Relaxed structures from a DFT study of interstitial Li at the antiphase boundary on (110) in GaP (F-43m); after sliding sideways from the ideal structure

They can include metastable forms, forms that only their symmetry keeps from distorting, and reference structures, such as a clean host or a free molecule. Many lattices were held, and may come from another functional. Learned potentials proposed many of the starting structures, and made any amorphous part.

A periodic cell with the fault and a point defect at one site (108 Ga, 1 Li and 108 P atoms, charge +1), relaxed in r2SCAN:
217
Lattice="0 10.9329 0 -11.5961 0 0 0 0 34.8195" pbc="T T T"
P -11.593 4.305 0.94
P -7.728 4.305 0.94
P -3.863 4.305 0.94
P -11.593 9.771 0.94
P -7.728 9.772 0.94
P -3.863 9.772 0.94
Ga -9.66 2.942 0.956
Ga -5.795 2.942 0.955
Ga -1.93 2.941 0.956
Ga -9.66 8.408 0.956
Ga -5.795 8.408 0.955
Ga -1.93 8.408 0.956
Ga -11.594 0.208 2.857
Ga -7.729 0.209 2.857
Ga -3.864 0.209 2.857
P -9.662 1.573 2.9
P -5.796 1.573 2.9
P -1.931 1.573 2.9
Ga -11.594 5.675 2.857
Ga -7.729 5.676 2.857
Ga -3.864 5.675 2.857
P -9.662 7.04 2.901
P -5.796 7.04 2.9
P -1.931 7.039 2.901
Ga -9.663 2.959 4.829
Ga -5.798 2.958 4.829
Ga -1.932 2.959 4.829
P -7.73 4.317 4.78
P -3.865 4.316 4.78
P 0.001 4.316 4.781
Ga -9.663 8.425 4.83
Ga -5.798 8.425 4.829
Ga -1.932 8.425 4.83
P -7.73 9.783 4.78
P -3.865 9.783 4.78
P 0 9.782 4.78
Ga -7.732 0.089 6.785
Ga -3.867 0.089 6.785
Ga -0.002 0.089 6.785
P -9.665 1.504 6.75
P -5.8 1.505 6.751
P -1.934 1.504 6.75
Ga -7.732 5.556 6.785
Ga -3.867 5.556 6.785
Ga -0.002 5.555 6.786
P -9.665 6.971 6.752
P -5.8 6.971 6.751
P -1.934 6.971 6.752
Ga -7.733 4.009 8.628
Ga -3.868 4.009 8.627
Ga -0.003 4.007 8.629
Ga -7.733 9.475 8.627
Ga -3.867 9.474 8.627
Ga -0.002 9.472 8.625
P -9.665 2.592 8.673
P -5.8 2.592 8.673
P -1.936 2.591 8.673
P -9.665 8.057 8.676
P -5.8 8.059 8.673
P -1.935 8.057 8.675
Ga -9.661 1.137 10.578
Ga -5.801 1.14 10.582
Ga -1.942 1.137 10.578
P -7.731 5.246 10.645
P -3.871 5.246 10.645
P -0.003 5.246 10.646
Ga -9.664 6.602 10.583
Ga -5.801 6.607 10.583
Ga -1.939 6.602 10.583
P -7.731 10.712 10.645
P -3.871 10.711 10.645
P -0.004 10.718 10.64
P -9.665 2.531 12.517
P -5.802 2.521 12.528
P -1.939 2.531 12.516
P -9.66 7.986 12.529
P -5.802 7.986 12.528
P -1.945 7.985 12.53
Ga -0.005 9.327 12.521
Ga -7.727 3.894 12.561
Ga -3.877 3.894 12.561
Ga -0.004 3.893 12.562
Ga -7.729 9.357 12.559
Ga -3.875 9.356 12.56
Ga -9.625 1.159 14.432
Ga -1.979 1.16 14.432
Ga -5.801 1.165 14.47
P -7.732 5.26 14.49
P -3.872 5.26 14.49
P -0.004 5.267 14.485
Ga -9.662 6.627 14.472
Ga -5.802 6.633 14.474
Ga -1.942 6.626 14.473
P -7.722 10.715 14.496
P -3.882 10.715 14.496
P -0.004 10.705 14.471
Li -0.009 1.161 16.42
P -9.642 2.54 16.426
P -5.802 2.514 16.427
P -1.962 2.542 16.427
Ga -7.695 3.927 16.426
Ga -3.909 3.928 16.427
Ga -0.003 3.955 16.428
P -9.654 7.979 16.426
P -5.802 7.987 16.426
P -1.95 7.978 16.426
Ga -0.004 9.3 16.425
Ga -7.73 9.359 16.426
Ga -3.874 9.36 16.427
Ga -9.625 1.159 18.42
Ga -5.801 1.165 18.385
Ga -1.978 1.16 18.42
P -7.732 5.26 18.363
P -3.87 5.26 18.364
P -0.003 5.267 18.369
Ga -9.661 6.627 18.38
Ga -5.801 6.632 18.379
Ga -1.94 6.627 18.38
P -7.721 10.715 18.358
P -3.881 10.715 18.358
P -0.003 10.706 18.378
P -9.663 2.53 20.336
P -5.8 2.521 20.326
P -1.937 2.53 20.336
Ga -7.726 3.892 20.292
Ga -3.874 3.893 20.292
Ga -0.002 3.892 20.292
P -9.658 7.985 20.323
P -5.8 7.985 20.324
P -1.942 7.985 20.324
Ga -0.002 9.328 20.329
Ga -7.727 9.355 20.294
Ga -3.872 9.355 20.294
P -7.729 5.245 22.208
P -3.867 5.245 22.209
P 0 5.245 22.208
P -7.728 10.71 22.209
P -3.868 10.71 22.208
P 0 10.718 22.212
Ga -9.657 1.136 22.275
Ga -5.798 1.139 22.271
Ga -1.939 1.136 22.275
Ga -9.661 6.601 22.27
Ga -5.798 6.605 22.27
Ga -1.934 6.601 22.271
P -9.661 2.59 24.181
P -5.796 2.59 24.18
P -1.931 2.59 24.181
Ga -11.594 4.006 24.225
Ga -7.728 4.007 24.225
Ga -3.864 4.007 24.226
P -9.661 8.056 24.179
P -5.796 8.057 24.18
P -1.931 8.056 24.179
Ga -11.594 9.471 24.227
Ga -7.729 9.473 24.226
Ga -3.863 9.473 24.226
Ga -11.593 0.087 26.07
Ga -7.727 0.087 26.068
Ga -3.861 0.088 26.068
P -9.66 1.503 26.103
P -5.795 1.503 26.102
P -1.929 1.503 26.104
Ga -11.593 5.553 26.069
Ga -7.727 5.554 26.068
Ga -3.861 5.555 26.068
P -9.661 6.969 26.102
P -5.795 6.97 26.103
P -1.929 6.97 26.103
Ga -9.659 2.957 28.025
Ga -5.794 2.957 28.025
Ga -1.929 2.958 28.026
Ga -9.659 8.423 28.024
Ga -5.794 8.423 28.025
Ga -1.929 8.424 28.025
P -11.592 4.315 28.074
P -7.727 4.315 28.073
P -3.862 4.315 28.074
P -11.592 9.781 28.074
P -7.727 9.781 28.073
P -3.862 9.782 28.074
Ga -11.592 0.208 29.997
Ga -7.727 0.207 29.996
Ga -3.862 0.208 29.997
P -9.659 1.572 29.955
P -5.794 1.572 29.954
P -1.929 1.572 29.955
Ga -11.592 5.674 29.997
Ga -7.727 5.674 29.996
Ga -3.861 5.674 29.997
P -9.659 7.038 29.955
P -5.794 7.038 29.954
P -1.929 7.039 29.955
Ga -9.659 2.941 31.899
Ga -5.795 2.94 31.898
Ga -1.929 2.941 31.899
P -11.593 4.304 31.915
P -7.727 4.305 31.914
P -3.862 4.304 31.914
Ga -9.659 8.407 31.899
Ga -5.795 8.407 31.898
Ga -1.929 8.407 31.899
P -11.593 9.771 31.915
P -7.727 9.771 31.914
P -3.862 9.771 31.914
Ga -11.593 0.207 33.837
Ga -7.728 0.208 33.836
Ga -3.862 0.208 33.836
P -9.66 1.573 33.837
P -5.795 1.574 33.837
P -1.929 1.573 33.837
Ga -11.593 5.674 33.837
Ga -7.728 5.674 33.836
Ga -3.862 5.674 33.836
P -9.66 7.04 33.837
P -5.795 7.04 33.837
P -1.929 7.04 33.837

A periodic cell with the fault and a point defect at one site (108 Ga, 1 Li and 108 P atoms, charge +1), relaxed in r2SCAN:
217
Lattice="0 10.9329 0 -11.5961 0 0 0 0 34.8195" pbc="T T T"
P -7.73 4.307 0.947
P -3.866 4.307 0.948
P 0 4.306 0.947
P -7.73 9.773 0.947
P -3.866 9.773 0.948
P 0 9.773 0.947
Ga -9.663 2.943 0.969
Ga -5.798 2.943 0.97
Ga -1.934 2.943 0.969
Ga -9.663 8.41 0.969
Ga -5.798 8.409 0.97
Ga -1.934 8.409 0.969
Ga -7.73 0.211 2.871
Ga -3.865 0.211 2.871
Ga 0 0.211 2.87
P -9.663 1.576 2.907
P -5.798 1.576 2.909
P -1.932 1.576 2.908
Ga -7.731 5.678 2.871
Ga -3.866 5.678 2.871
Ga 0 5.677 2.87
P -9.664 7.042 2.907
P -5.798 7.043 2.909
P -1.933 7.042 2.908
Ga -9.663 2.962 4.844
Ga -5.797 2.963 4.844
Ga -1.931 2.962 4.844
P -7.73 4.32 4.789
P -3.864 4.32 4.789
P 0.001 4.32 4.789
Ga -9.663 8.428 4.843
Ga -5.797 8.429 4.845
Ga -1.931 8.428 4.844
P -7.73 9.786 4.789
P -3.864 9.786 4.79
P 0.001 9.786 4.788
Ga -11.594 0.092 6.799
Ga -7.729 0.093 6.799
Ga -3.863 0.093 6.8
P -9.662 1.509 6.76
P -5.796 1.509 6.76
P -1.93 1.508 6.76
Ga -11.594 5.558 6.8
Ga -7.729 5.56 6.799
Ga -3.863 5.56 6.8
P -9.662 6.975 6.759
P -5.796 6.975 6.76
P -1.93 6.975 6.76
Ga -11.594 4.012 8.643
Ga -7.729 4.013 8.642
Ga -3.863 4.013 8.642
Ga -11.594 9.478 8.642
Ga -7.729 9.479 8.641
Ga -3.863 9.478 8.642
P -9.661 2.596 8.683
P -5.796 2.596 8.683
P -1.931 2.596 8.683
P -9.661 8.062 8.681
P -5.796 8.063 8.683
P -1.931 8.062 8.683
Ga -9.661 1.143 10.597
Ga -5.796 1.143 10.597
Ga -1.932 1.142 10.597
Ga -9.661 6.608 10.594
Ga -5.797 6.609 10.597
Ga -1.932 6.609 10.598
P -11.594 5.251 10.654
P -7.729 5.25 10.654
P -3.864 5.251 10.654
P -11.594 10.719 10.653
P -7.728 10.718 10.653
P -3.864 10.717 10.654
P -9.662 2.528 12.534
P -5.796 2.528 12.535
P -1.931 2.528 12.535
P -9.662 7.996 12.529
P -5.796 7.994 12.535
P -1.93 7.995 12.535
Ga -11.595 3.893 12.571
Ga -7.728 3.892 12.571
Ga -3.864 3.893 12.571
Ga -11.595 9.361 12.57
Ga -7.728 9.359 12.569
Ga -3.863 9.359 12.571
Ga -9.661 1.161 14.472
Ga -5.796 1.161 14.472
Ga -1.933 1.161 14.472
P -7.729 5.263 14.497
P -3.864 5.265 14.495
P 0.001 5.264 14.497
Ga -9.662 6.626 14.462
Ga -5.797 6.628 14.473
Ga -1.932 6.628 14.472
P -7.728 10.73 14.494
P -3.864 10.729 14.497
P 0.001 10.731 14.495
P -9.663 2.53 16.418
P -5.794 2.531 16.417
P -1.934 2.531 16.417
Ga -7.729 3.893 16.414
Ga -3.864 3.899 16.412
Ga 0 3.894 16.413
P -9.662 7.999 16.404
P -5.796 7.995 16.42
P -1.932 7.995 16.42
Ga -7.726 9.362 16.409
Ga -3.864 9.363 16.415
Ga -0.002 9.362 16.41
Ga -9.663 1.163 18.349
P -7.728 5.261 18.347
P -3.865 5.263 18.346
P -0.001 5.261 18.348
Ga -9.663 6.617 18.318
P -7.726 10.738 18.335
P -3.865 10.73 18.348
P -0.004 10.738 18.336
Ga -5.793 1.168 18.351
Ga -1.936 1.168 18.351
Ga -5.797 6.628 18.353
Ga -1.933 6.628 18.353
P -9.663 8.042 20.232
P -9.664 2.527 20.304
P -5.799 2.531 20.309
P -1.933 2.531 20.309
Ga -11.593 3.892 20.264
Ga -7.735 3.892 20.263
Ga -3.866 3.896 20.261
P -5.8 7.99 20.308
P -1.931 7.989 20.309
Ga -7.709 9.384 20.253
Ga -3.866 9.353 20.259
Ga -0.022 9.383 20.253
Ga -9.664 6.689 22.109
Ga -5.795 1.126 22.221
Ga -1.938 1.126 22.22
Ga -9.665 1.153 22.234
P -3.867 5.246 22.193
P -11.587 5.253 22.204
P -7.742 5.252 22.204
Ga -5.796 6.617 22.246
Ga -1.938 6.617 22.248
P -11.593 10.717 22.195
P -7.737 10.717 22.195
P -3.867 10.701 22.189
P -5.751 2.545 24.173
P -1.986 2.545 24.173
P -9.666 2.607 24.173
Ga -0.117 3.949 24.218
Ga -7.619 3.95 24.219
Ga -3.868 4.028 24.214
Li -9.67 5.342 24.22
P -9.666 8.067 24.156
P -5.799 8.058 24.169
P -1.937 8.059 24.169
Ga -7.722 9.483 24.207
Ga -3.868 9.48 24.21
Ga -0.014 9.484 24.207
Ga -11.593 0.085 26.061
Ga -7.74 0.084 26.06
Ga -3.869 0.067 26.072
P -9.666 1.515 26.099
P -5.797 1.491 26.114
P -1.94 1.491 26.114
Ga -7.687 5.548 26.093
Ga -0.049 5.548 26.092
Ga -3.868 5.552 26.071
P -9.666 6.981 26.105
P -5.79 6.983 26.099
P -1.947 6.983 26.099
Ga -9.666 2.952 28.031
Ga -5.794 2.951 28.034
Ga -1.943 2.952 28.033
Ga -5.802 8.423 28.036
Ga -1.936 8.423 28.036
P -7.731 4.309 28.083
P -3.869 4.318 28.077
P -0.006 4.308 28.083
Ga -9.667 8.438 28.066
P -7.733 9.785 28.072
P -3.869 9.777 28.082
P -0.005 9.785 28.073
Ga -7.734 0.208 30.005
Ga -3.867 0.205 30.008
Ga -0.002 0.208 30.006
P -9.666 1.573 29.959
P -5.8 1.57 29.961
P -1.935 1.571 29.961
Ga -7.728 5.674 30.01
Ga -3.868 5.674 30.007
Ga -0.007 5.673 30.009
P -9.666 7.032 29.966
P -5.8 7.04 29.961
P -1.935 7.039 29.961
Ga -9.665 2.941 31.911
Ga -5.799 2.94 31.911
Ga -1.936 2.94 31.911
P -7.732 4.304 31.921
P -3.867 4.306 31.921
P -0.002 4.303 31.921
Ga -9.665 8.41 31.915
Ga -5.799 8.408 31.912
Ga -1.934 8.408 31.912
P -7.732 9.772 31.92
P -3.867 9.772 31.922
P -0.001 9.772 31.92
Ga -7.732 0.209 33.849
Ga -0.001 0.208 33.849
P -9.664 1.574 33.844
P -5.799 1.574 33.845
P -1.933 1.574 33.844
Ga -7.731 5.675 33.85
Ga -3.865 5.675 33.85
Ga -0.001 5.674 33.849
P -9.664 7.04 33.845
P -5.799 7.041 33.845
P -1.933 7.041 33.844
Ga -3.866 0.208 33.85

A periodic cell with the fault and a point defect at one site (108 Ga, 1 Li and 108 P atoms, charge +1), relaxed in r2SCAN:
217
Lattice="0 10.9329 0 -11.5961 0 0 0 0 34.8195" pbc="T T T"
Li -9.667 0.225 0.943
P -7.717 4.32 0.941
P -3.867 4.31 0.942
P -0.015 4.319 0.942
P -7.709 9.76 0.941
P -3.867 9.783 0.942
P -0.025 9.76 0.942
Ga -5.794 2.939 0.959
Ga -1.94 2.94 0.959
Ga -9.664 3.004 0.958
Ga -9.665 8.348 0.96
Ga -5.762 8.374 0.96
Ga -1.973 8.374 0.96
Ga -7.687 0.206 2.914
Ga -3.866 0.202 2.879
Ga -0.044 0.207 2.915
P -9.663 1.593 2.928
P -5.785 1.587 2.912
P -1.947 1.587 2.912
Ga -7.727 5.674 2.875
Ga -3.867 5.668 2.873
Ga -0.006 5.673 2.876
P -9.664 7.034 2.92
P -5.797 7.042 2.916
P -1.936 7.041 2.916
P -7.724 4.323 4.796
P -3.867 4.324 4.798
P -0.008 4.322 4.796
P -7.729 9.777 4.81
P -3.867 9.787 4.799
P -0.003 9.777 4.81
Ga -9.664 2.988 4.896
Ga -5.794 2.96 4.864
Ga -1.94 2.961 4.863
Ga -9.664 8.422 4.859
Ga -5.791 8.421 4.861
Ga -1.941 8.422 4.86
Ga -7.726 0.091 6.824
Ga -3.865 0.088 6.819
Ga -0.005 0.092 6.823
P -9.663 1.504 6.774
P -5.796 1.508 6.772
P -1.935 1.509 6.771
Ga -7.73 5.557 6.819
Ga -3.865 5.555 6.819
Ga -0.002 5.558 6.818
P -9.663 6.973 6.77
P -5.797 6.972 6.772
P -1.934 6.973 6.771
P -9.663 2.595 8.696
P -5.797 2.593 8.696
P -1.932 2.594 8.696
Ga -7.73 4.009 8.662
Ga -3.865 4.009 8.662
Ga -0.001 4.01 8.661
P -9.663 8.06 8.694
P -5.797 8.06 8.695
P -1.932 8.06 8.695
Ga -7.73 9.474 8.664
Ga -3.865 9.475 8.662
Ga 0 9.475 8.664
Ga -9.663 1.139 10.62
Ga -5.797 1.14 10.62
Ga -1.932 1.14 10.619
Ga -9.663 6.606 10.618
Ga -5.797 6.606 10.619
Ga -1.931 6.606 10.619
P -7.73 5.249 10.666
P -3.864 5.249 10.667
P 0.001 5.248 10.666
P -7.73 10.715 10.667
P -3.864 10.715 10.666
P 0.001 10.714 10.667
P -9.662 2.525 12.547
P -5.797 2.525 12.547
P -1.931 2.525 12.547
P -9.662 7.991 12.547
P -5.797 7.992 12.547
P -1.931 7.991 12.547
Ga -7.729 3.889 12.59
Ga -3.864 3.889 12.591
Ga 0.001 3.889 12.591
Ga -7.73 9.356 12.591
Ga -3.864 9.356 12.591
Ga 0.001 9.356 12.592
Ga -9.661 1.156 14.493
Ga -5.796 1.156 14.493
Ga -1.932 1.156 14.493
P -11.595 5.26 14.507
P -7.729 5.259 14.507
P -3.864 5.259 14.507
Ga -9.661 6.623 14.493
Ga -5.796 6.623 14.492
Ga -1.932 6.623 14.493
P -11.595 10.726 14.507
P -7.729 10.726 14.507
P -3.864 10.725 14.507
P -9.662 2.525 16.429
P -5.796 2.525 16.429
P -1.931 2.524 16.43
Ga -11.595 3.891 16.431
Ga -7.73 3.89 16.431
Ga -3.863 3.89 16.431
P -9.662 7.991 16.429
P -5.796 7.991 16.429
P -1.931 7.991 16.43
Ga -11.595 9.358 16.431
Ga -7.73 9.356 16.431
Ga -3.863 9.356 16.431
Ga -9.662 1.156 18.369
Ga -5.797 1.157 18.369
Ga -1.932 1.156 18.37
P -7.729 5.259 18.352
P -3.865 5.259 18.352
P 0.001 5.26 18.352
Ga -9.662 6.623 18.369
Ga -5.797 6.624 18.369
Ga -1.932 6.623 18.37
P -7.729 10.726 18.352
P -3.865 10.726 18.352
P 0.001 10.726 18.352
P -9.663 2.526 20.311
P -5.797 2.526 20.311
P -1.932 2.525 20.312
Ga -7.73 3.89 20.271
Ga -3.865 3.89 20.271
Ga 0 3.89 20.271
P -9.663 7.992 20.312
P -5.797 7.992 20.311
P -1.932 7.992 20.312
Ga -7.73 9.356 20.271
Ga -3.865 9.356 20.271
Ga 0.001 9.357 20.271
Ga -9.663 1.141 22.243
Ga -5.797 1.14 22.242
Ga -1.932 1.14 22.244
P -7.73 5.25 22.192
P -3.865 5.249 22.192
P 0 5.249 22.192
Ga -9.663 6.607 22.243
Ga -5.797 6.607 22.242
Ga -1.932 6.607 22.244
P -7.73 10.716 22.192
P -3.865 10.716 22.192
P 0.001 10.716 22.192
P -9.664 2.596 24.163
P -5.798 2.595 24.162
P -1.932 2.595 24.163
Ga -7.731 4.011 24.199
Ga -3.865 4.01 24.199
Ga 0 4.012 24.2
P -9.664 8.061 24.164
P -5.798 8.061 24.163
P -1.932 8.062 24.164
Ga -7.731 9.476 24.198
Ga -3.865 9.477 24.199
Ga 0 9.478 24.199
Ga -7.731 0.091 26.04
Ga -3.865 0.091 26.041
Ga -0.001 0.093 26.041
Ga -7.731 5.558 26.041
Ga -3.865 5.558 26.041
Ga -0.001 5.559 26.042
P -9.663 1.508 26.085
P -5.798 1.507 26.085
P -1.933 1.508 26.086
P -9.664 6.974 26.087
P -5.798 6.974 26.085
P -1.933 6.975 26.087
Ga -9.664 2.964 27.992
Ga -5.798 2.961 27.994
Ga -1.935 2.962 27.995
Ga -9.664 8.428 27.997
Ga -5.798 8.427 27.995
Ga -1.935 8.428 27.996
P -7.73 4.32 28.058
P -3.867 4.32 28.057
P -0.001 4.32 28.058
P -7.731 9.785 28.055
P -3.867 9.786 28.057
P -0.001 9.785 28.055
P -9.665 1.572 29.932
P -5.798 1.577 29.938
P -1.936 1.577 29.938
P -9.665 7.043 29.94
P -5.798 7.043 29.938
P -1.935 7.043 29.938
Ga -7.727 0.212 29.966
Ga -3.867 0.21 29.972
Ga -0.006 0.211 29.966
Ga -7.73 5.68 29.971
Ga -3.867 5.677 29.971
Ga -0.003 5.679 29.97
Ga -9.665 2.973 31.834
Ga -5.794 2.943 31.873
Ga -1.94 2.943 31.872
P -7.725 4.311 31.902
P -3.867 4.311 31.901
P -0.009 4.311 31.902
Ga -9.664 8.406 31.877
Ga -5.793 8.404 31.876
Ga -1.941 8.405 31.876
P -7.729 9.767 31.89
P -3.867 9.775 31.901
P -0.004 9.767 31.89
Ga -7.689 0.207 33.786
Ga -3.867 0.201 33.821
Ga -0.044 0.207 33.786
P -9.664 1.598 33.805
P -5.786 1.587 33.829
P -1.947 1.587 33.83
Ga -7.728 5.673 33.825
Ga -3.866 5.667 33.828
Ga -0.006 5.672 33.825
P -9.665 7.035 33.821
P -5.797 7.041 33.826
P -1.936 7.042 33.826

A periodic cell with the fault and a point defect at one site (108 Ga, 1 Li and 108 P atoms, charge +1), relaxed in r2SCAN:
217
Lattice="0 10.9329 0 -11.5961 0 0 0 0 34.8195" pbc="T T T"
P -7.731 4.308 0.941
P -3.867 4.308 0.94
P -0.001 4.307 0.94
P -7.731 9.774 0.94
P -3.867 9.774 0.94
P -0.001 9.774 0.94
Ga -9.664 2.944 0.956
Ga -5.799 2.944 0.955
Ga -1.934 2.944 0.956
Ga -9.664 8.41 0.955
Ga -5.799 8.41 0.956
Ga -1.934 8.41 0.956
Ga -7.731 0.212 2.857
Ga -3.866 0.211 2.858
Ga -0.001 0.211 2.857
P -9.664 1.576 2.901
P -5.798 1.576 2.9
P -1.933 1.575 2.9
Ga -7.73 5.677 2.859
Ga -3.866 5.678 2.858
Ga 0 5.677 2.858
P -9.664 7.041 2.899
P -5.798 7.042 2.901
P -1.933 7.042 2.901
Ga -9.663 2.961 4.831
Ga -5.797 2.96 4.83
Ga -1.932 2.96 4.83
P -7.73 4.318 4.782
P -3.865 4.319 4.781
P 0 4.318 4.782
Ga -9.663 8.428 4.826
Ga -5.797 8.428 4.83
Ga -1.932 8.427 4.831
P -7.73 9.786 4.78
P -3.865 9.785 4.781
P 0.001 9.785 4.78
P -9.663 6.972 6.745
Ga -7.729 0.092 6.785
Ga -3.864 0.091 6.787
Ga 0.001 0.091 6.786
P -9.662 1.506 6.752
P -5.796 1.507 6.752
P -1.932 1.507 6.752
Ga -7.729 5.558 6.787
Ga -3.864 5.56 6.786
Ga 0 5.557 6.788
P -5.797 6.975 6.752
P -1.931 6.974 6.753
Ga -7.729 4.01 8.63
Ga -3.863 4.015 8.629
Ga 0.001 4.009 8.631
Ga -7.727 9.477 8.627
Ga -3.864 9.479 8.632
Ga -0.002 9.476 8.628
P -9.662 2.594 8.675
P -5.794 2.596 8.674
P -1.934 2.596 8.675
P -9.662 8.061 8.666
P -5.796 8.06 8.677
P -1.933 8.059 8.677
Ga -9.662 1.141 10.583
Ga -5.793 1.146 10.583
Ga -1.936 1.145 10.585
Ga -9.661 6.594 10.556
Ga -5.796 6.607 10.586
Ga -1.933 6.605 10.587
P -7.725 10.723 10.64
P -0.003 10.722 10.641
P -7.727 5.245 10.651
P -3.865 5.247 10.651
P 0 5.246 10.651
P -3.864 10.713 10.652
P -9.662 2.52 12.53
P -5.797 2.525 12.533
P -1.93 2.526 12.534
P -9.661 8.037 12.463
P -5.799 7.985 12.533
P -1.928 7.985 12.533
Ga -11.59 3.886 12.565
Ga -7.734 3.885 12.566
Ga -3.864 3.891 12.568
Ga -3.864 9.347 12.563
Ga -7.708 9.38 12.559
Ga -0.018 9.379 12.56
Ga -9.662 6.707 14.359
Ga -5.791 1.14 14.455
Ga -1.937 1.14 14.455
Ga -9.662 1.163 14.469
P -11.586 5.259 14.506
P -7.737 5.258 14.506
P -3.864 5.26 14.495
Ga -5.794 6.635 14.482
Ga -1.935 6.635 14.483
P -11.59 10.724 14.502
P -7.734 10.724 14.502
P -3.864 10.708 14.491
P -9.663 2.535 16.426
P -5.742 2.475 16.426
P -1.987 2.475 16.427
Ga -7.624 3.816 16.426
Ga -0.105 3.816 16.426
Ga -3.865 3.917 16.427
Li -9.666 5.282 16.416
P -9.661 7.979 16.425
P -5.794 7.99 16.427
P -1.933 7.991 16.427
Ga -7.72 9.358 16.426
Ga -3.863 9.361 16.427
Ga -0.006 9.358 16.426
P -11.586 5.258 18.345
P -7.738 5.257 18.346
Ga -5.792 1.141 18.398
Ga -1.938 1.14 18.399
Ga -9.662 1.163 18.384
P -3.865 5.26 18.359
Ga -5.795 6.634 18.372
Ga -1.935 6.634 18.371
P -11.591 10.724 18.351
P -7.735 10.724 18.351
P -3.865 10.709 18.362
Ga -9.662 6.704 18.488
P -9.663 2.52 20.323
P -5.798 2.525 20.32
P -1.932 2.526 20.32
Ga -11.591 3.886 20.287
Ga -7.735 3.885 20.288
Ga -3.866 3.892 20.287
P -5.801 7.985 20.321
P -1.929 7.985 20.321
Ga -3.865 9.348 20.291
Ga -7.71 9.379 20.293
Ga -0.019 9.378 20.293
P -9.663 8.035 20.386
P -7.729 5.244 22.202
P -3.866 5.247 22.204
P -0.002 5.245 22.201
P -7.727 10.722 22.213
P -3.866 10.713 22.202
P -0.005 10.722 22.212
Ga -9.664 1.14 22.271
Ga -5.795 1.146 22.269
Ga -1.938 1.146 22.268
Ga -9.663 6.593 22.295
Ga -5.798 6.606 22.268
Ga -1.934 6.605 22.267
P -9.665 2.594 24.178
P -5.797 2.596 24.179
P -1.937 2.596 24.179
Ga -7.732 4.009 24.223
Ga -3.867 4.015 24.225
Ga -0.002 4.009 24.222
P -9.665 8.06 24.187
P -5.799 8.06 24.177
P -1.935 8.059 24.176
Ga -7.73 9.477 24.226
Ga -3.867 9.479 24.222
Ga -0.005 9.476 24.225
Ga -7.734 0.092 26.068
Ga -3.868 0.091 26.066
Ga -0.003 0.09 26.068
P -9.667 1.507 26.101
P -5.8 1.507 26.101
P -1.935 1.507 26.101
Ga -7.733 5.559 26.066
Ga -3.868 5.56 26.068
Ga -0.003 5.557 26.066
P -9.666 6.973 26.108
P -5.801 6.974 26.101
P -1.935 6.974 26.101
Ga -9.667 2.96 28.024
Ga -5.801 2.961 28.023
Ga -1.936 2.96 28.024
Ga -9.666 8.428 28.028
Ga -5.801 8.428 28.023
Ga -1.935 8.427 28.024
P -7.733 4.318 28.071
P -3.868 4.319 28.072
P -0.003 4.318 28.072
P -7.733 9.786 28.073
P -3.868 9.785 28.072
P -0.003 9.786 28.074
Ga -7.733 0.212 29.997
Ga -3.868 0.211 29.995
Ga -0.002 0.211 29.997
P -9.666 1.576 29.954
P -5.8 1.576 29.953
P -1.935 1.575 29.954
Ga -7.733 5.677 29.995
Ga -3.868 5.677 29.995
Ga -0.003 5.677 29.996
P -9.666 7.041 29.956
P -5.8 7.042 29.953
P -1.935 7.042 29.954
Ga -9.665 2.944 31.899
Ga -5.8 2.944 31.898
Ga -1.936 2.944 31.899
P -7.732 4.308 31.914
P -3.868 4.308 31.914
P -0.002 4.307 31.914
Ga -9.665 8.41 31.899
Ga -5.8 8.41 31.898
Ga -1.936 8.41 31.899
P -7.732 9.774 31.914
P -3.868 9.774 31.913
P -0.002 9.773 31.914
Ga -7.733 0.21 33.836
Ga -3.867 0.21 33.836
Ga -0.002 0.21 33.837
P -9.665 1.576 33.837
P -5.8 1.576 33.837
P -1.934 1.576 33.837
Ga -7.732 5.676 33.836
Ga -3.866 5.677 33.836
Ga -0.001 5.676 33.837
P -9.665 7.042 33.837
P -5.799 7.042 33.837
P -1.934 7.043 33.837
